Relaxed structures: I41/amd YSi2(103) on P-3m1 CaMg2Sb2(0001)

4 cells of YSi2(103) on 8 of CaMg2Sb2(0001), with [010] along [1-100]; the film is strained by +1.9% and −1.1% in the plane and −0.3% along its normal. The learned potential PET-MAD placed the film on the substrate, for up to three pairs of terminations. DFT then relaxed up to 6 Å on each side of the interface, with the rest of the substrate held and the rest of the film rigid, and the same atoms of each slab alone.

The interface (24 Ca, 48 Mg, 48 Sb, 64 Si and 32 Y atoms), relaxed in r2SCAN+rVV10:
216
Lattice="0 8.0572 0 -18.6072 0 0 0 0 48" pbc="T T F"
Mg -16.284 1.347 7.184
Mg -11.632 1.347 7.184
Mg -6.981 1.347 7.184
Mg -2.329 1.347 7.184
Mg -13.958 5.376 7.184
Mg -9.306 5.376 7.184
Mg -4.655 5.376 7.184
Mg -0.003 5.376 7.184
Sb -13.957 2.689 7.778
Sb -9.305 2.689 7.778
Sb -4.653 2.689 7.778
Sb -0.001 2.689 7.778
Sb -16.283 6.717 7.778
Sb -11.631 6.717 7.778
Sb -6.979 6.717 7.778
Sb -2.327 6.717 7.778
Ca -18.604 0.002 9.735
Ca -13.952 0.002 9.735
Ca -9.3 0.002 9.735
Ca -4.648 0.002 9.735
Ca -16.278 4.031 9.735
Ca -11.626 4.031 9.735
Ca -6.974 4.031 9.735
Ca -2.322 4.031 9.735
Sb -16.281 1.343 11.561
Sb -11.63 1.343 11.561
Sb -6.978 1.343 11.561
Sb -2.326 1.343 11.561
Sb -13.955 5.371 11.561
Sb -9.304 5.371 11.561
Sb -4.652 5.371 11.561
Sb 0 5.371 11.561
Mg -13.955 2.686 12.489
Mg -9.304 2.686 12.489
Mg -4.652 2.686 12.489
Mg 0 2.686 12.489
Mg -16.281 6.714 12.489
Mg -11.63 6.714 12.489
Mg -6.978 6.714 12.489
Mg -2.326 6.714 12.489
Mg -16.281 1.343 14.467
Mg -11.63 1.343 14.467
Mg -6.978 1.343 14.467
Mg -2.326 1.343 14.467
Mg -13.955 5.371 14.467
Mg -9.304 5.371 14.467
Mg -4.652 5.371 14.467
Mg 0 5.371 14.467
Sb -13.955 2.686 15.394
Sb -9.304 2.686 15.394
Sb -4.652 2.686 15.394
Sb 0 2.686 15.394
Sb -16.281 6.714 15.394
Sb -11.63 6.714 15.394
Sb -6.978 6.714 15.394
Sb -2.326 6.714 15.394
Ca -13.955 0 17.247
Ca -9.304 0 17.247
Ca -4.652 0 17.247
Ca 0 0 17.247
Ca -16.281 4.029 17.247
Ca -11.63 4.029 17.247
Ca -6.978 4.029 17.247
Ca -2.326 4.029 17.247
Sb -16.281 1.343 19.099
Sb -11.63 1.343 19.099
Sb -6.978 1.343 19.099
Sb -2.326 1.343 19.099
Sb -13.955 5.371 19.099
Sb -9.304 5.371 19.099
Sb -4.652 5.371 19.099
Sb 0 5.371 19.099
Mg -13.955 2.686 20.027
Mg -9.304 2.686 20.027
Mg -4.652 2.686 20.027
Mg 0 2.686 20.027
Mg -16.281 6.714 20.027
Mg -11.63 6.714 20.027
Mg -6.978 6.714 20.027
Mg -2.326 6.714 20.027
Mg -16.281 1.343 22.005
Mg -11.63 1.343 22.005
Mg -6.978 1.343 22.005
Mg -2.326 1.343 22.005
Mg -13.955 5.371 22.005
Mg -9.304 5.371 22.005
Mg -4.652 5.371 22.005
Mg 0 5.371 22.005
Sb -13.949 2.681 22.938
Sb -9.31 2.682 22.921
Sb -4.623 2.664 22.944
Sb -16.267 6.719 22.937
Sb -11.643 6.72 22.937
Sb -6.982 6.707 22.885
Sb -18.604 2.691 22.963
Sb -2.323 6.747 22.951
Ca -18.53 0.048 24.727
Ca -6.954 4.013 24.731
Ca -2.336 4.093 24.718
Ca -9.305 8.043 24.743
Ca -4.781 7.989 24.735
Ca -16.144 4.032 24.804
Ca -11.61 4.056 24.819
Ca -13.965 0.007 24.862
Sb -18.484 5.455 26.316
Sb -7.016 1.292 26.532
Sb -9.156 5.375 26.534
Sb -4.609 5.365 26.526
Sb -11.778 1.428 26.73
Sb -16.385 1.367 26.789
Sb -13.823 5.439 26.853
Mg -9.295 2.646 27.385
Mg -2.225 6.452 27.405
Mg -11.429 6.795 27.366
Mg -6.891 6.734 27.587
Sb -2.479 1.321 27.679
Mg -14.066 2.782 27.661
Mg -5.067 2.86 27.676
Mg -18.561 3.097 27.733
Mg -16.269 6.638 27.704
Si -0.505 1.23 29.509
Si -0.804 5.394 29.476
Si -10.223 3.572 29.648
Si -10.089 7.37 29.619
Si -15.702 1.365 29.688
Si -6.141 3.409 30.096
Si -6.131 7.389 30.135
Y -12.21 1.373 30.193
Si -15.61 5.443 30.165
Y -2.952 3.39 30.33
Y -12.387 5.404 30.361
Y -2.969 7.44 30.4
Si -14.586 3.318 30.688
Si -14.563 7.524 30.753
Y -8.43 1.395 31.045
Si -5.235 1.368 30.953
Si -5.166 5.402 30.967
Y -17.694 3.43 31.09
Y -8.376 5.41 31.087
Y -17.684 7.346 31.111
Si -1.274 1.397 31.737
Si -1.277 5.404 31.775
Si -10.644 7.41 31.832
Si -10.626 3.371 31.864
Si -3.518 1.394 32.498
Si -12.928 3.395 32.466
Si -3.492 5.402 32.546
Si -12.913 7.441 32.477
Si -18.087 1.382 33.244
Y -15.002 1.397 33.301
Si -8.779 3.405 33.288
Y -5.677 3.392 33.323
Si -18.139 5.41 33.32
Y -15.025 5.425 33.29
Si -8.807 7.427 33.275
Y -5.693 7.423 33.314
Si -7.912 1.38 34.047
Si -17.201 3.397 34.037
Y -1.703 3.383 34.049
Y -11.024 1.38 34.079
Y -10.986 5.4 34.107
Si -7.897 5.424 34.062
Si -17.205 7.428 34.051
Y -1.703 7.436 34.051
Si -3.866 1.366 34.813
Si -13.17 3.38 34.813
Si -3.866 5.394 34.813
Si -13.17 7.409 34.813
Si -6.086 1.404 35.547
Si -15.389 3.418 35.547
Si -6.086 5.432 35.547
Si -15.389 7.447 35.547
Y -17.592 1.391 36.265
Si -2.084 1.387 36.315
Si -11.388 3.402 36.315
Y -8.288 3.405 36.265
Y -17.592 5.42 36.265
Si -2.084 5.416 36.315
Si -11.388 7.43 36.315
Y -8.288 7.434 36.265
Si -10.481 1.388 37.035
Si -1.177 3.402 37.035
Si -10.481 5.417 37.035
Si -1.177 7.431 37.035
Y -13.571 1.383 37.067
Y -4.267 3.398 37.067
Y -13.571 5.412 37.067
Y -4.267 7.426 37.067
Si -6.476 1.381 37.81
Si -15.779 3.395 37.81
Si -6.476 5.41 37.81
Si -15.779 7.424 37.81
Si -8.733 1.388 38.565
Si -18.036 3.402 38.565
Si -8.733 5.416 38.565
Si -18.036 7.431 38.565
Y -1.606 1.388 39.379
Y -10.91 3.403 39.379
Y -1.606 5.417 39.379
Y -10.91 7.431 39.379
Si -4.778 1.391 39.452
Si -14.081 3.405 39.452
Si -4.778 5.419 39.452
Si -14.081 7.434 39.452
Y -16.339 1.388 39.974
Y -7.035 3.402 39.974
Y -16.339 5.417 39.974
Y -7.035 7.431 39.974
Si -13.138 1.389 40.264
Si -3.835 3.403 40.264
Si -13.138 5.418 40.264
Si -3.835 7.432 40.264
Si -9.075 1.387 40.821
Si -18.379 3.401 40.821
Si -9.075 5.415 40.821
Si -18.379 7.429 40.821

The strained slab of I41/amd YSi2(103) alone (64 Si and 32 Y atoms), relaxed in r2SCAN+rVV10:
96
Lattice="0 8.0572 0 -18.6072 0 0 0 0 25.6" pbc="T T F"
Si -0.907 1.396 7.186
Si -10.211 3.41 7.186
Si -0.907 5.425 7.186
Si -10.211 7.439 7.186
Si -15.489 1.395 7.696
Si -6.185 3.41 7.697
Si -15.489 5.424 7.696
Si -6.185 7.438 7.696
Y -12.272 1.396 8.043
Y -2.969 3.41 8.043
Y -12.272 5.424 8.043
Y -2.969 7.439 8.043
Si -5.202 1.395 8.484
Si -14.505 3.41 8.484
Si -5.202 5.424 8.484
Si -14.505 7.438 8.484
Y -8.409 1.395 8.663
Y -17.712 3.41 8.663
Y -8.409 5.424 8.663
Y -17.712 7.438 8.662
Si -1.285 1.394 9.428
Si -10.588 3.409 9.429
Si -1.285 5.423 9.429
Si -10.588 7.437 9.428
Si -3.554 1.397 10.161
Si -12.858 3.411 10.161
Si -3.554 5.426 10.161
Si -12.858 7.44 10.161
Si -18.106 1.396 10.924
Y -15.022 1.396 10.932
Si -8.803 3.41 10.924
Y -5.718 3.411 10.932
Si -18.106 5.425 10.924
Y -15.022 5.425 10.932
Si -8.803 7.439 10.924
Y -5.718 7.439 10.932
Y -11.016 1.392 11.72
Si -7.911 1.396 11.673
Si -17.215 3.411 11.673
Y -1.712 3.406 11.72
Y -11.016 5.421 11.72
Si -7.911 5.425 11.673
Si -17.215 7.439 11.673
Y -1.712 7.435 11.72
Si -3.885 1.376 12.452
Si -13.189 3.39 12.452
Si -3.885 5.405 12.452
Si -13.189 7.419 12.452
Si -6.105 1.414 13.185
Si -15.409 3.428 13.185
Si -6.105 5.443 13.185
Si -15.409 7.457 13.185
Y -17.611 1.401 13.904
Y -8.307 3.416 13.904
Y -17.611 5.43 13.904
Y -8.307 7.444 13.904
Si -2.103 1.398 13.954
Si -11.407 3.412 13.954
Si -2.103 5.426 13.954
Si -11.407 7.441 13.954
Y -13.59 1.394 14.706
Si -10.5 1.398 14.674
Y -4.286 3.408 14.706
Si -1.196 3.413 14.674
Y -13.59 5.422 14.706
Si -10.5 5.427 14.674
Y -4.286 7.437 14.706
Si -1.196 7.441 14.674
Si -6.495 1.391 15.449
Si -15.799 3.405 15.449
Si -6.495 5.42 15.449
Si -15.799 7.434 15.449
Si -8.752 1.398 16.204
Si -18.055 3.412 16.204
Si -8.752 5.426 16.204
Si -18.055 7.441 16.204
Y -1.625 1.399 17.017
Y -10.929 3.413 17.017
Y -1.625 5.427 17.017
Y -10.929 7.441 17.017
Si -4.797 1.401 17.09
Si -14.1 3.415 17.09
Si -4.797 5.429 17.09
Si -14.1 7.444 17.09
Y -16.358 1.398 17.612
Y -7.054 3.413 17.612
Y -16.358 5.427 17.612
Y -7.054 7.441 17.612
Si -13.157 1.399 17.902
Si -3.854 3.414 17.902
Si -13.157 5.428 17.902
Si -3.854 7.442 17.902
Si -9.094 1.397 18.459
Si -18.398 3.411 18.459
Si -9.094 5.425 18.459
Si -18.398 7.44 18.459
